Relaxed surfaces of FePd (P4/mmm)

Miller indices refer to the conventional cell with roughly a = 2.7 Å, c = 3.7 Å. A slab's termination, or an adsorbate's site, needn't be the most stable one. Unless it was free, the lattice is the bulk crystal's, which may come from another functional.

A (001) slab (4 Fe and 4 Pd atoms, net moment 14.1 μB), relaxed in r2SCAN with the first 4 atoms held:
8
Lattice="2.7065 0 0 0 2.7065 0 0 0 27.3645" pbc="T T F"
Pd 1.353 1.353 10.878
Fe 0 0 12.748
Pd 1.353 1.353 14.617
Fe 0 0 16.486
Pd 1.353 1.353 7.213
Fe 0 0 8.995
Pd 1.353 1.353 18.369
Fe 0 0 20.207
